Relaxed structures from a DFT study of these cases:
- an O vacancy near the interface of amorphous SiO2 on amorphous InGaZnO4
- an O vacancy with added H and F near the interface of amorphous SiO2 on amorphous InGaZnO4

They can include metastable forms and reference structures, such as a clean host or a free molecule. Learned potentials proposed many of the starting structures, and made any amorphous part.

A periodic cell (FGa20HIn20O149Si35Zn20, charge +2), relaxed in r2SCAN:
246
Lattice="11 0 0 0 11 0 0 0 26.3236" pbc="T T T"
Si 9.326 10.083 0.14
O 4.756 10.265 0.104
O 7.636 9.959 0.251
O 6.738 1.882 0.359
O 9.786 0.547 0.495
O 4.673 3.727 0.548
O 1.579 7.464 0.514
Zn 8.854 2.148 0.568
Zn 0.471 5.784 0.584
Ga 6.286 0.161 0.737
O 2.175 2.501 0.743
O 2.097 10.408 0.821
In 5.423 5.773 0.887
O 9.561 6.012 0.993
O 6.638 7.456 1.153
O 10.036 9.028 1.183
In 8.63 7.574 1.856
Ga 0.939 8.73 1.875
Zn 3.028 3.873 1.965
In 1.884 0.998 2.194
O 9.091 3.223 2.163
O 1.09 4.731 2.205
O 6.045 10.829 2.513
O 4.321 5.407 2.665
Zn 4.606 9.406 2.657
O 2.735 8.465 2.826
Ga 10.721 3.61 2.862
O 0.015 7.475 3.089
O 6.038 2.853 3.197
O 0.735 10.253 3.153
O 3.498 10.951 3.347
O 0.503 2.039 3.401
Zn 7.887 2.477 3.418
O 3.173 2.565 3.466
O 8.184 8.576 3.628
Zn 3.691 7 3.72
Ga 5.572 4.526 3.774
Zn 7.426 10.316 3.834
O 7.038 5.638 3.866
Zn 0.844 5.904 3.882
In 5.027 1.232 4.011
Ga 2.25 9.832 4.146
O 8.56 0.858 4.244
O 5.148 8.258 4.244
O 10.388 4.521 4.512
In 10.635 0.61 4.673
Zn 6.857 7.439 4.76
In 9.976 8.157 4.758
O 2.447 6.145 4.957
Ga 2.524 2.202 5.159
In 8.435 4.97 5.319
O 6.211 10.941 5.301
O 1.72 0.562 5.449
O 4.815 4.623 5.464
O 7.312 3.211 5.658
O 2.66 9.02 5.706
O 8.57 6.987 5.818
O 10.465 9.842 5.757
O 4.228 1.887 5.928
Zn 5.057 9.373 5.934
O 0.223 6.987 6.106
O 1.844 3.558 6.308
Zn 10.822 3.626 6.328
Ga 3.175 4.958 6.266
In 7.876 1.216 6.362
O 10.051 1.837 6.363
Ga 1.946 7.511 6.492
Ga 5.692 3.552 6.741
O 6.201 7.997 6.925
O 9.413 4.798 7.293
In 2.016 10.473 7.279
O 3.224 6.437 7.416
Ga 10.079 6.594 7.522
Ga 4.516 1.005 7.648
O 6.136 1.905 7.647
Zn 10 9.83 7.619
O 4.253 10.178 7.555
O 8.099 10.511 7.631
O 3.964 3.905 7.872
O 6.472 4.928 7.856
Ga 7.562 8.757 7.86
Zn 5.266 6.634 7.992
O 1.585 8.564 8.138
O 2.745 1.274 8.284
O 9.249 8.075 8.285
Zn 10.314 1.635 8.373
Ga 2.347 3.065 8.394
O 0.297 10.965 8.448
O 8.465 2.284 8.565
Ga 7.989 4.106 8.639
O 0.524 3.2 8.794
O 0.487 6.083 8.755
In 2.342 6.998 9.422
Ga 6.831 1.568 9.46
O 4.408 7.688 9.48
O 5.068 0.733 9.646
Zn 4.834 4.12 9.741
Ga 10.88 4.662 9.731
O 6.939 8.938 9.716
In 4.709 9.682 9.743
O 9.038 4.974 9.93
Zn 0.826 9.612 9.935
O 6.603 3.359 10.142
H 6.782 7.963 10.08
O 3.084 3.109 10.236
O 2.701 10.124 10.492
O 3.663 5.593 10.565
O 6.544 6.604 10.606
In 2.982 1.138 10.716
O 10.321 10.45 10.888
O 7.548 0.743 10.964
O 1.405 8.027 11.087
In 8.393 9.789 11.063
Ga 8.149 6.022 11.165
Ga 4.865 6.864 11.338
O 0.678 4.965 11.382
O 9.7 2.557 11.55
Zn 2.549 4.349 11.623
O 9.155 7.407 11.745
Ga 10.568 0.971 11.932
O 4.795 8.728 11.939
In 7.64 2.63 12.044
O 1.326 1.58 12.088
In 0.231 6.956 12.431
O 3.833 0.426 12.495
F 7.817 4.747 12.478
In 2.76 9.217 12.623
Zn 10.729 3.799 12.66
O 5.656 2.547 12.858
O 7.619 9.497 12.953
O 4.615 6.217 13.095
Si 4.897 1.187 13.431
O 9.925 0.046 13.483
O 2.866 4.436 13.538
O 2.144 7.151 13.502
Ga 5.754 9.166 13.547
O 10.321 5.468 13.641
Zn 8.564 7.92 13.648
O 10.486 8.418 13.811
O 5.969 0.082 13.896
Si 3.223 6.032 13.904
O 1.389 10.312 13.876
Zn 7.924 0.166 14.042
O 8.254 2.084 14.089
In 1.825 1.521 14.175
O 10.921 2.62 14.18
Si 10.846 9.918 14.25
In 4.879 3.859 14.441
O 6.582 7.69 14.351
O 4.053 9.222 14.512
O 3.972 1.92 14.575
Si 9.526 2.537 15.025
O 6.384 5.008 15.069
Si 9.772 5.444 15.163
O 8.553 6.536 15.251
Si 6.878 6.481 15.4
O 3.563 5.857 15.515
O 9.175 4.014 15.57
O 10.393 10.058 15.807
O 10.976 5.818 16.149
Si 4.039 9.585 16.112
O 1.681 1.778 16.16
O 9.72 1.565 16.294
O 5.385 10.426 16.389
O 7.89 10.806 16.421
O 2.76 10.427 16.601
Si 9.499 0.034 16.735
O 4.363 3.754 16.774
O 6.53 6.978 16.897
Si 3.541 5.183 17.01
O 4.196 8.272 17.023
Si 6.495 0.182 17.236
O 6.178 1.785 17.199
Si 2.346 0.864 17.277
O 2.042 4.92 17.514
Si 0.534 5.539 17.628
Si 4.878 2.558 17.821
Si 5.269 7.371 17.83
O 3.679 1.508 17.972
O 4.4 6.015 18.091
O 0.595 7 18.31
O 9.837 10.754 18.271
O 1.303 0.649 18.489
O 10.58 4.545 18.47
O 6.546 10.653 18.76
O 5.875 8.107 19.145
Si 10.856 0.643 19.189
O 5.306 3.24 19.216
O 10.097 2.068 19.277
O 2.635 8.084 19.596
Si 10.359 3.578 19.754
Si 1.187 7.376 19.752
Si 5.938 9.598 19.839
O 4.396 9.931 20.217
O 3.148 4.013 20.419
O 0.21 8.396 20.53
O 0.064 0.015 20.65
O 0.691 3.5 20.649
Si 4.738 3.889 20.587
O 1.37 6.017 20.591
O 9.15 4.129 20.701
O 5.29 5.396 20.822
Si 3.369 8.847 20.828
Si 1.798 4.555 21.096
O 6.752 9.698 21.221
Si 0.625 9.706 21.404
O 2.232 9.658 21.642
O 4.104 7.696 21.725
O 5.082 2.978 21.872
Si 5.034 6.411 22.059
Si 8.874 3.958 22.289
O 6.5 6.935 22.444
O 7.612 2.999 22.538
O 1.932 4.658 22.694
Si 6.827 10.336 22.734
O 6.138 0.802 22.796
Si 6.161 2.401 22.93
O 8.932 8.003 22.863
O 10.945 9.678 22.85
O 10.223 3.426 22.999
O 8.42 10.574 23.003
O 8.561 5.384 23.061
Si 7.874 6.862 23.246
O 4.374 5.539 23.285
Si 9.477 9.434 23.43
O 6.18 9.378 23.845
Si 2.935 5.038 23.886
O 5.768 2.853 24.449
Si 10.612 3.418 24.575
O 2.377 6.335 24.699
O 0.77 2.321 24.831
O 2.994 3.687 24.8
O 7.598 6.916 24.855
O 9.647 9.424 25.026
O 2.85 9.073 25.077
O 3.025 0.909 25.159
O 10.942 4.902 25.19
O 9.165 3.145 25.303
Si 2.275 2.357 25.442
In 8.737 5.243 25.617
In 6.209 8.447 25.637
Si 2.771 7.554 25.692
Si 3.161 10.452 25.911
Si 5.957 3.191 26.025
O 6.889 4.529 26.248
O 4.328 7.257 26.16

A periodic cell (FGa20HIn20O149Si35Zn20, charge +2), relaxed in r2SCAN:
246
Lattice="11 0 0 0 11 0 0 0 26.3236" pbc="T T T"
Si 9.338 10.092 0.106
O 7.642 9.972 0.184
O 4.725 10.274 0.172
O 6.732 1.897 0.399
O 9.784 0.552 0.495
O 1.576 7.463 0.523
Zn 8.855 2.15 0.565
O 4.659 3.749 0.596
Zn 0.474 5.786 0.571
Ga 6.297 0.16 0.73
O 2.161 2.493 0.747
O 2.057 10.394 0.824
In 5.434 5.8 0.939
O 9.571 6.014 1.011
O 6.663 7.481 1.174
O 10.032 9.035 1.159
In 8.664 7.581 1.893
Ga 0.946 8.751 1.864
Zn 3.042 3.872 1.963
In 1.898 0.998 2.2
O 9.114 3.227 2.156
O 1.115 4.741 2.192
O 6.093 10.837 2.51
Zn 4.635 9.414 2.62
O 4.338 5.418 2.698
Ga 10.748 3.617 2.848
O 2.74 8.472 2.817
O 0.001 7.501 3.081
O 6.076 2.867 3.227
O 0.75 10.261 3.169
O 3.526 10.953 3.321
O 0.525 2.049 3.394
Zn 7.916 2.437 3.382
O 3.221 2.565 3.467
Zn 3.714 7.023 3.725
O 8.204 8.569 3.679
Ga 5.585 4.535 3.803
O 7.049 5.655 3.896
Zn 0.863 5.934 3.855
Zn 7.435 10.308 3.856
In 5.049 1.235 4.005
Ga 2.284 9.832 4.133
O 5.171 8.278 4.214
O 8.59 0.848 4.251
O 10.407 4.545 4.483
In 10.678 0.615 4.679
Zn 6.871 7.44 4.817
In 10.009 8.188 4.784
O 2.456 6.178 4.942
Ga 2.577 2.232 5.168
In 8.457 4.94 5.296
O 6.206 10.949 5.295
O 1.787 0.587 5.44
O 4.822 4.636 5.485
O 7.31 3.207 5.713
O 2.703 9.038 5.705
O 10.566 9.854 5.794
O 8.645 6.946 5.852
Zn 5.059 9.381 5.913
O 4.287 1.926 5.972
O 0.25 7.012 6.109
O 1.872 3.588 6.246
O 10.109 1.875 6.327
Zn 10.889 3.658 6.281
Ga 3.169 4.977 6.258
In 7.915 1.229 6.362
Ga 1.963 7.536 6.482
Ga 5.647 3.489 6.741
O 6.233 7.977 6.854
O 9.433 4.758 7.278
In 2.047 10.495 7.257
O 3.217 6.455 7.401
Ga 10.024 6.617 7.471
O 8.146 10.512 7.549
O 4.286 10.157 7.578
Ga 4.561 0.97 7.698
O 6.166 1.85 7.701
Zn 10.029 9.846 7.658
O 3.966 3.949 7.903
O 6.44 4.854 7.899
Ga 7.529 8.788 7.887
Zn 5.268 6.681 7.969
O 1.63 8.599 8.165
O 2.812 1.259 8.348
Zn 10.415 1.668 8.309
O 9.235 8.102 8.289
O 0.367 10.993 8.449
O 8.529 2.209 8.525
Ga 2.458 3.062 8.538
Ga 8.014 4.02 8.546
O 0.413 6.113 8.731
O 0.622 3.221 8.801
In 2.297 6.965 9.398
Ga 6.923 1.424 9.477
O 4.398 7.607 9.492
O 6.868 9.005 9.614
Zn 5.051 4.335 9.666
Ga 10.819 4.658 9.667
In 4.808 9.581 9.741
O 5.136 0.657 9.768
O 8.965 4.911 9.895
Zn 0.925 9.601 9.93
O 6.672 3.21 10.118
O 3.289 3.049 10.316
O 3.458 5.603 10.588
O 6.227 5.914 10.632
O 2.855 10.048 10.705
O 10.282 10.276 10.746
In 3.044 1.071 10.775
In 8.378 9.521 10.905
O 7.763 0.687 11.007
Ga 7.966 5.938 11.066
O 1.384 8.001 11.093
O 0.603 4.981 11.304
O 9.845 2.606 11.405
Ga 4.76 6.715 11.35
Ga 10.474 0.88 11.649
H 5.349 2.585 11.562
Zn 2.471 4.256 11.563
O 8.985 7.32 11.634
O 1.22 1.451 11.848
In 7.85 2.714 11.872
O 4.739 8.452 12.067
In 0.148 6.885 12.322
O 5.689 2.524 12.471
F 7.818 4.748 12.543
Zn 10.865 3.792 12.672
In 2.683 8.975 12.696
O 7.555 9.369 12.828
O 3.569 1.011 12.896
O 4.463 5.693 13.179
O 9.891 0.037 13.284
Zn 7.889 0.193 13.496
Si 5.006 1.36 13.526
O 2.3 4.263 13.479
O 2.107 6.995 13.492
Ga 5.744 9.101 13.547
O 5.916 0.046 13.572
O 10.281 5.474 13.622
Zn 8.525 7.847 13.583
O 10.42 8.395 13.635
O 1.323 10.243 13.796
In 1.708 1.462 13.928
O 8.183 2.09 13.939
Si 2.961 5.694 13.909
O 10.855 2.547 14.124
Si 10.755 9.897 14.097
O 6.605 7.671 14.432
O 4.042 9.235 14.5
In 5.201 4.183 14.591
O 4.96 2.229 14.849
Si 9.439 2.508 14.929
Si 9.8 5.428 15.164
O 8.703 6.649 15.375
O 9.128 4 15.472
O 6.577 5.178 15.538
O 3.445 5.577 15.499
Si 7.053 6.678 15.641
O 10.259 10.029 15.636
O 2.171 1.91 15.813
O 0.06 5.653 16.132
Si 4.035 9.659 16.091
O 9.616 1.519 16.183
O 5.338 10.59 16.28
O 7.836 10.708 16.539
O 2.717 10.454 16.56
Si 9.431 10.983 16.651
O 4.434 3.763 16.954
O 4.246 8.385 17.045
Si 2.445 0.988 17.087
Si 3.538 5.117 17.085
O 6.665 7.3 17.073
Si 6.458 0.173 17.273
O 6.28 1.786 17.379
O 2.059 4.894 17.662
Si 0.534 5.474 17.659
Si 4.941 2.534 17.921
Si 5.272 7.468 17.894
O 3.732 1.472 17.965
O 4.432 6.086 18.009
O 1.203 1.024 18.108
O 9.938 10.732 18.149
O 0.535 6.958 18.298
O 10.549 4.495 18.48
O 6.364 10.567 18.767
Si 10.915 0.708 19.008
O 10.031 2.033 19.298
O 5.728 8.08 19.321
O 5.297 3.157 19.365
O 2.557 8.038 19.638
Si 10.32 3.54 19.773
Si 1.089 7.354 19.755
Si 5.804 9.602 19.932
O 4.267 9.924 20.335
O 0.371 0.021 20.382
O 3.112 4.088 20.43
O 0.104 8.402 20.488
O 1.227 6.005 20.624
O 0.66 3.471 20.665
Si 4.689 3.885 20.665
O 9.106 4.102 20.706
O 5.301 5.373 20.874
Si 3.282 8.775 20.897
Si 1.739 4.562 21.115
Si 0.58 9.726 21.311
O 6.655 9.76 21.285
O 4.039 7.632 21.772
O 2.128 9.513 21.75
O 4.954 3.006 21.991
Si 5.022 6.392 22.101
Si 8.816 3.957 22.293
O 7.527 3.029 22.546
O 6.471 6.967 22.48
O 1.911 4.666 22.712
O 10.751 9.904 22.66
Si 6.685 10.364 22.81
O 6.019 0.836 22.875
O 8.896 8.051 22.862
Si 6.085 2.434 22.991
O 10.164 3.413 23.002
O 8.544 5.405 23.037
O 8.261 10.603 23.137
Si 7.866 6.881 23.246
O 4.375 5.518 23.332
Si 9.404 9.505 23.408
Si 2.925 5.022 23.905
O 6.006 9.389 23.886
O 5.751 2.895 24.516
Si 10.58 3.422 24.572
O 2.377 6.316 24.731
O 0.739 2.326 24.834
O 2.976 3.666 24.811
O 7.611 6.929 24.861
O 9.723 9.469 24.985
O 2.853 9.062 25.094
O 2.995 0.892 25.169
O 10.917 4.908 25.18
O 9.134 3.161 25.309
Si 2.247 2.343 25.447
In 8.726 5.257 25.643
Si 2.775 7.545 25.711
In 6.203 8.437 25.651
Si 3.143 10.442 25.929
Si 5.949 3.213 26.086
O 4.33 7.257 26.192
O 6.888 4.547 26.315

A periodic cell (FGa20HIn20O149Si35Zn20, charge +2), relaxed in r2SCAN:
246
Lattice="11 0 0 0 11 0 0 0 26.3236" pbc="T T T"
Si 9.331 10.093 0.123
O 4.748 10.281 0.091
O 7.638 9.975 0.21
O 6.736 1.897 0.401
O 9.79 0.553 0.503
O 1.562 7.471 0.51
Zn 8.859 2.153 0.554
O 4.659 3.744 0.57
Zn 0.454 5.788 0.576
Ga 6.285 0.163 0.727
O 2.155 2.506 0.729
O 2.091 10.412 0.812
In 5.41 5.799 0.901
O 9.546 6.022 0.989
O 6.625 7.486 1.156
O 10.019 9.031 1.174
In 8.619 7.581 1.861
Ga 0.924 8.729 1.87
Zn 3.02 3.877 1.95
In 1.875 0.999 2.179
O 9.098 3.223 2.155
O 1.081 4.737 2.2
O 6.043 10.819 2.502
O 4.311 5.417 2.672
Zn 4.601 9.399 2.651
O 2.721 8.463 2.823
Ga 10.723 3.609 2.862
O 10.994 7.479 3.081
O 0.722 10.251 3.145
O 6.037 2.856 3.202
O 3.492 10.948 3.334
O 0.509 2.041 3.405
Zn 7.881 2.451 3.374
O 3.175 2.563 3.446
O 8.171 8.564 3.65
Zn 3.679 7.004 3.726
Ga 5.558 4.527 3.775
Zn 7.41 10.305 3.833
O 7.021 5.643 3.888
Zn 0.826 5.911 3.877
In 5.019 1.23 3.998
Ga 2.242 9.833 4.137
O 8.548 0.849 4.229
O 5.141 8.258 4.242
O 10.38 4.515 4.513
In 10.623 0.604 4.663
Zn 6.851 7.434 4.804
In 9.974 8.172 4.758
O 2.428 6.146 4.952
Ga 2.51 2.195 5.131
In 8.421 4.94 5.311
O 6.195 10.943 5.292
O 1.713 0.555 5.428
O 4.784 4.611 5.456
O 7.278 3.199 5.683
O 2.648 9.02 5.703
O 8.604 6.953 5.829
O 10.48 9.845 5.774
O 4.21 1.874 5.92
Zn 5.052 9.373 5.925
O 0.219 7.009 6.101
O 10.038 1.827 6.348
O 1.827 3.541 6.283
Zn 10.808 3.616 6.336
Ga 3.142 4.946 6.25
In 7.859 1.213 6.355
Ga 1.934 7.515 6.496
Ga 5.647 3.533 6.737
O 6.205 7.987 6.899
O 9.388 4.781 7.297
In 1.98 10.467 7.254
O 3.202 6.424 7.408
Ga 10.01 6.611 7.468
Ga 4.487 0.973 7.64
Zn 9.969 9.824 7.635
O 4.256 10.146 7.568
O 8.081 10.516 7.613
O 6.092 1.879 7.659
O 6.429 4.933 7.838
O 3.929 3.888 7.857
Zn 5.224 6.634 7.938
Ga 7.503 8.778 7.929
O 1.615 8.576 8.168
O 2.727 1.232 8.273
O 9.209 8.08 8.289
Zn 10.288 1.614 8.356
Ga 2.32 3.021 8.37
O 8.438 2.267 8.531
O 0.288 10.953 8.461
Ga 7.937 4.083 8.611
O 0.494 3.198 8.734
O 0.448 6.1 8.709
Ga 6.806 1.536 9.442
In 2.318 6.965 9.412
O 4.404 7.608 9.508
Ga 10.83 4.666 9.649
O 5.035 0.704 9.702
Zn 4.792 4.061 9.724
O 6.864 8.931 9.711
In 4.744 9.615 9.722
O 8.986 4.953 9.91
Zn 0.863 9.622 9.965
O 6.589 3.358 10.083
O 3.061 3.07 10.194
H 6.648 7.484 10.294
O 3.602 5.538 10.587
O 6.521 6.572 10.739
O 2.791 10.096 10.668
In 3.02 1.119 10.774
O 10.272 10.384 10.848
O 7.576 0.731 10.923
In 8.328 9.733 10.988
O 1.411 8.006 11.087
Ga 8.201 5.967 11.206
O 0.597 4.973 11.307
Ga 4.757 6.745 11.432
O 9.669 2.574 11.503
Zn 2.443 4.261 11.569
O 9.15 7.388 11.731
Ga 10.49 0.943 11.833
O 1.216 1.596 11.923
In 7.649 2.614 11.981
O 4.743 8.55 12.035
In 0.225 6.919 12.399
F 7.72 4.753 12.507
Zn 10.749 3.787 12.628
O 5.692 2.655 12.716
In 2.709 9.076 12.697
O 3.595 0.923 12.821
O 7.614 9.46 12.929
O 4.56 5.8 13.142
O 9.891 0.048 13.424
Si 4.981 1.392 13.534
O 2.479 4.279 13.483
O 2.184 7.017 13.463
Ga 5.762 9.155 13.544
O 5.941 0.101 13.639
O 10.276 5.475 13.612
Zn 8.602 7.933 13.635
O 10.523 8.422 13.759
O 1.375 10.329 13.801
Si 3.078 5.746 13.906
Zn 7.899 0.17 13.966
In 1.837 1.603 13.987
O 8.211 2.097 14.083
O 10.885 2.602 14.128
Si 10.84 9.939 14.187
In 5.263 4.02 14.415
O 6.595 7.674 14.367
O 4.062 9.244 14.495
O 4.565 2.154 14.887
Si 9.507 2.55 14.995
Si 9.812 5.462 15.165
O 8.673 6.649 15.327
O 6.555 5.125 15.375
O 9.178 4.037 15.54
O 3.521 5.645 15.486
Si 7.008 6.627 15.539
O 10.396 10.072 15.747
O 1.927 1.895 15.955
O 0.071 5.754 16.112
Si 4.064 9.656 16.087
O 9.738 1.578 16.259
O 5.409 10.531 16.276
O 7.904 10.805 16.391
O 2.764 10.476 16.543
Si 9.511 0.043 16.689
O 4.455 3.774 16.952
Si 3.577 5.131 17.05
O 6.637 7.217 16.989
O 4.25 8.377 17.036
Si 6.518 0.186 17.223
Si 2.414 0.96 17.152
O 6.276 1.786 17.321
O 2.078 4.916 17.595
Si 0.57 5.53 17.627
Si 4.943 2.537 17.898
Si 5.288 7.451 17.86
O 3.73 1.482 17.962
O 4.433 6.088 18.027
O 9.862 10.774 18.225
O 1.252 0.849 18.266
O 0.602 7.009 18.278
O 10.574 4.566 18.459
O 6.522 10.562 18.71
Si 10.885 0.709 19.093
O 10.069 2.093 19.273
O 5.339 3.136 19.347
O 5.813 8.089 19.255
O 2.631 8.11 19.586
Si 10.34 3.603 19.746
Si 1.181 7.397 19.724
Si 5.915 9.606 19.87
O 4.381 9.961 20.263
O 3.138 4.029 20.408
O 0.213 0.055 20.52
O 0.196 8.422 20.489
O 0.671 3.531 20.645
Si 4.72 3.87 20.64
O 1.361 6.043 20.575
O 9.127 4.154 20.691
O 5.287 5.377 20.846
Si 3.362 8.847 20.838
Si 1.79 4.58 21.082
O 6.752 9.758 21.233
Si 0.628 9.738 21.346
O 4.087 7.686 21.726
O 2.216 9.629 21.669
O 4.995 3.006 21.976
Si 5.032 6.415 22.063
Si 8.843 3.982 22.277
O 6.497 6.96 22.432
O 7.562 3.045 22.525
O 1.936 4.685 22.68
O 6.106 0.832 22.832
O 10.885 9.778 22.759
Si 6.791 10.368 22.757
O 8.921 8.04 22.865
Si 6.129 2.43 22.969
O 10.188 3.434 22.986
O 8.557 5.412 23.054
O 8.375 10.611 23.059
Si 7.867 6.89 23.239
O 4.379 5.563 23.309
Si 9.463 9.479 23.417
O 6.128 9.387 23.838
Si 2.933 5.049 23.882
O 5.779 2.874 24.498
Si 10.589 3.43 24.56
O 2.365 6.337 24.705
O 0.751 2.337 24.814
O 2.984 3.693 24.792
O 7.585 6.934 24.849
O 9.698 9.457 25.007
O 3.004 0.915 25.146
O 2.839 9.078 25.071
O 10.919 4.914 25.178
O 9.143 3.157 25.292
Si 2.257 2.365 25.427
In 8.719 5.258 25.611
In 6.189 8.459 25.628
Si 2.757 7.561 25.69
Si 3.151 10.46 25.899
Si 5.956 3.208 26.069
O 4.313 7.271 26.168
O 6.886 4.547 26.297

A periodic cell (FGa20HIn20O149Si35Zn20, charge +2), relaxed in r2SCAN:
246
Lattice="11 0 0 0 11 0 0 0 26.3236" pbc="T T T"
Si 9.326 10.086 0.12
O 4.742 10.266 0.136
O 7.635 9.969 0.227
O 6.746 1.895 0.377
O 9.788 0.552 0.461
O 1.589 7.467 0.506
Zn 8.86 2.152 0.592
O 4.672 3.739 0.559
Zn 0.48 5.79 0.573
Ga 6.292 0.17 0.723
O 2.186 2.502 0.744
O 2.071 10.402 0.807
In 5.442 5.785 0.885
O 9.572 6.017 0.991
O 6.67 7.459 1.158
O 10.039 9.044 1.173
In 8.663 7.578 1.883
Ga 0.953 8.755 1.855
Zn 3.047 3.891 1.956
In 1.884 1.004 2.182
O 9.116 3.224 2.182
O 1.112 4.747 2.194
O 6.068 10.864 2.501
Zn 4.619 9.443 2.62
O 4.345 5.439 2.661
O 2.733 8.496 2.811
Ga 10.748 3.627 2.864
O 0.01 7.499 3.065
O 6.062 2.914 3.183
O 0.745 10.278 3.156
O 3.508 10.987 3.314
O 0.549 2.068 3.415
Zn 7.905 2.507 3.455
O 3.218 2.608 3.469
Zn 3.713 7.04 3.693
O 8.218 8.608 3.653
Ga 5.601 4.583 3.776
Zn 7.438 10.349 3.825
O 7.068 5.695 3.892
Zn 0.856 5.938 3.865
In 5.039 1.284 3.97
Ga 2.274 9.858 4.135
O 8.604 0.867 4.241
O 5.168 8.3 4.191
O 10.417 4.546 4.505
In 10.677 0.634 4.684
Zn 6.898 7.496 4.778
In 10.027 8.213 4.757
O 2.469 6.174 4.919
Ga 2.556 2.243 5.15
O 6.204 0.004 5.258
In 8.464 4.983 5.322
O 1.787 0.597 5.445
O 4.846 4.712 5.476
O 7.337 3.215 5.606
O 2.71 9.053 5.695
O 8.677 6.983 5.834
O 10.612 9.86 5.778
O 4.281 1.987 5.937
Zn 5.077 9.438 5.873
O 0.273 7.033 6.09
Ga 3.164 4.984 6.228
In 7.919 1.252 6.346
O 1.873 3.588 6.299
Zn 10.859 3.66 6.325
O 10.107 1.866 6.36
Ga 1.979 7.554 6.486
Ga 5.679 3.528 6.697
O 6.29 8.054 6.779
O 9.458 4.803 7.295
In 2.049 10.506 7.272
O 3.236 6.453 7.384
Ga 10.051 6.654 7.456
O 4.296 10.221 7.527
O 8.158 10.53 7.507
O 6.183 1.915 7.627
Zn 5.319 6.569 7.6
Zn 10.02 9.859 7.616
Ga 4.544 1.049 7.652
O 6.523 4.93 7.746
O 3.999 3.972 7.906
Ga 7.54 8.823 7.912
O 1.7 8.59 8.158
O 2.77 1.321 8.288
O 9.249 8.124 8.281
Zn 10.369 1.667 8.371
Ga 2.394 3.12 8.431
O 8.506 2.284 8.548
O 0.342 10.98 8.458
Ga 7.986 4.094 8.607
O 0.483 6.158 8.715
O 0.561 3.258 8.8
O 4.642 7.636 9.207
Ga 6.858 1.567 9.447
In 2.356 7.024 9.436
O 5.08 0.783 9.624
Ga 10.808 4.742 9.644
O 6.894 9.111 9.645
In 4.829 9.685 9.653
Zn 4.892 4.248 9.787
H 5.339 7.251 9.799
O 8.96 5.041 9.888
Zn 0.86 9.66 9.949
O 6.64 3.364 10.092
O 3.157 3.158 10.264
O 2.841 10.083 10.446
In 3.064 1.136 10.694
O 3.521 5.745 10.705
O 6.213 6.163 10.782
O 10.302 10.436 10.88
O 7.563 0.746 10.961
In 8.348 9.735 11.008
Ga 7.987 6.023 11.123
O 1.401 8.086 11.102
O 0.539 5.038 11.32
O 9.741 2.559 11.52
Zn 2.366 4.331 11.555
O 9.019 7.403 11.686
Ga 10.597 0.961 11.917
Ga 4.788 6.564 11.859
O 1.37 1.572 12.045
In 7.696 2.625 11.99
O 4.72 8.431 12.071
In 0.184 6.975 12.384
O 3.922 0.4 12.459
F 7.863 4.728 12.499
In 2.75 9.21 12.614
Zn 10.642 3.88 12.651
O 5.742 2.525 12.829
O 7.562 9.476 12.949
O 4.413 5.507 13.336
Si 4.944 1.189 13.41
O 2.141 6.929 13.43
O 9.906 0.063 13.458
O 2.231 4.188 13.519
Zn 8.538 7.894 13.602
Ga 5.742 9.135 13.581
O 10.263 5.537 13.661
O 10.438 8.428 13.751
O 1.379 10.273 13.795
O 5.961 0.071 13.965
Zn 7.925 0.169 13.978
Si 2.874 5.626 14.001
In 1.856 1.937 14.111
O 8.198 2.104 14.095
O 10.834 2.65 14.144
O 6.52 7.504 14.215
Si 10.85 9.927 14.196
O 4.04 2.02 14.516
In 5.181 3.801 14.514
O 4.046 9.196 14.514
Si 9.472 2.554 15.026
Si 9.769 5.468 15.199
O 6.484 5.004 15.35
O 8.584 6.611 15.348
Si 6.915 6.524 15.466
O 9.141 4.039 15.574
O 3.264 5.591 15.575
O 10.393 10.061 15.761
O 1.75 1.885 16.114
Si 3.978 9.567 16.11
O 0.027 5.73 16.165
O 9.686 1.56 16.277
O 5.363 10.327 16.438
O 7.875 10.761 16.409
O 2.716 10.462 16.531
Si 9.485 0.014 16.697
O 4.362 3.672 16.841
O 6.465 7.184 16.862
O 4.034 8.24 17.02
Si 3.469 5.043 17.09
Si 6.489 0.112 17.24
Si 2.327 0.897 17.217
O 6.163 1.716 17.209
O 2.004 4.802 17.709
Si 0.512 5.475 17.68
Si 5.164 7.391 17.809
Si 4.875 2.476 17.871
O 3.664 1.438 17.995
O 4.394 5.972 18.029
O 9.814 10.734 18.237
O 0.579 6.955 18.319
O 1.239 0.699 18.388
O 10.488 4.53 18.494
O 6.545 10.606 18.773
Si 10.828 0.633 19.147
O 5.756 8.092 19.151
O 10.046 2.041 19.294
O 5.304 3.151 19.27
O 2.618 8.07 19.598
Si 10.307 3.55 19.774
Si 1.176 7.348 19.756
Si 5.892 9.577 19.848
O 4.359 9.942 20.239
O 3.127 3.953 20.436
O 0.19 8.361 20.531
O 0.654 3.49 20.648
Si 4.718 3.844 20.613
O 1.381 5.995 20.6
O 0.091 10.987 20.59
O 9.103 4.093 20.73
O 5.255 5.363 20.81
Si 3.35 8.831 20.835
Si 1.781 4.523 21.101
O 6.712 9.661 21.229
Si 0.606 9.685 21.384
O 4.097 7.678 21.72
O 2.206 9.622 21.659
O 5.061 2.965 21.917
Si 5.022 6.388 22.045
Si 8.851 3.926 22.32
O 6.496 6.899 22.421
O 7.595 2.963 22.582
O 1.918 4.633 22.7
Si 6.786 10.307 22.738
O 6.102 0.774 22.808
O 10.904 9.692 22.819
O 8.918 7.981 22.854
Si 6.139 2.371 22.961
O 10.21 3.402 23.013
O 8.378 10.548 23.008
O 8.547 5.359 23.083
Si 7.859 6.841 23.241
O 4.365 5.522 23.277
Si 9.451 9.418 23.418
O 6.138 9.348 23.846
Si 2.928 5.026 23.883
O 5.745 2.823 24.477
Si 10.612 3.413 24.587
O 2.385 6.33 24.695
O 0.77 2.317 24.84
O 2.995 3.681 24.804
O 7.584 6.908 24.848
O 9.641 9.406 25.012
O 2.86 9.069 25.071
O 3.026 0.903 25.162
O 10.949 4.904 25.183
O 9.17 3.152 25.326
Si 2.278 2.352 25.443
In 8.741 5.25 25.62
In 6.222 8.441 25.645
Si 2.782 7.55 25.686
Si 3.155 10.446 25.912
Si 5.955 3.194 26.041
O 6.889 4.532 26.24
O 4.339 7.259 26.16
